Relaxed structures: P63/mmc V2AlC(0001) on P63/mmc WSe2(0001)

4 cells of V2AlC(0001) on 3 of WSe2(0001), with [2-1-10] along [1-100]; the film is strained by −0.8% and −0.8% in the plane and +0.4% along its normal. The learned potential PET-MAD placed the film on the substrate, for up to three pairs of terminations. DFT then relaxed up to 6 Å on each side of the interface, with the rest of the substrate held and the rest of the film rigid, and the same atoms of each slab alone.

The strained slab of P63/mmc V2AlC(0001) alone (8 Al, 8 C and 16 V atoms), relaxed in r2SCAN+rVV10:
32
Lattice="0 5.7146 0 -4.949 -2.8573 0 0 0 25.6" pbc="T T F"
V -4.144 -2.374 7.289
V -1.67 -0.945 7.289
V -4.144 0.483 7.289
V -1.67 1.912 7.289
C -3.32 -0.946 8.345
C -0.845 0.483 8.344
C -3.32 1.911 8.345
C -0.845 3.34 8.345
V -2.495 0.482 9.502
V -0.021 1.91 9.502
V -2.495 3.339 9.502
V -0.021 4.768 9.502
Al -4.145 -2.376 11.673
Al -1.67 -0.947 11.673
Al -4.145 0.482 11.673
Al -1.67 1.91 11.673
V -2.495 0.483 13.828
V -0.021 1.912 13.828
V -2.495 3.341 13.828
V -0.021 4.769 13.828
C -3.32 -0.945 14.97
C -0.845 0.484 14.97
C -3.32 1.912 14.97
C -0.845 3.341 14.97
V -4.144 -2.375 16.1
V -1.67 -0.946 16.1
V -4.144 0.483 16.1
V -1.67 1.911 16.1
Al -2.49 0.484 18.309
Al -0.016 1.913 18.309
Al -2.49 3.341 18.309
Al -0.016 4.77 18.309
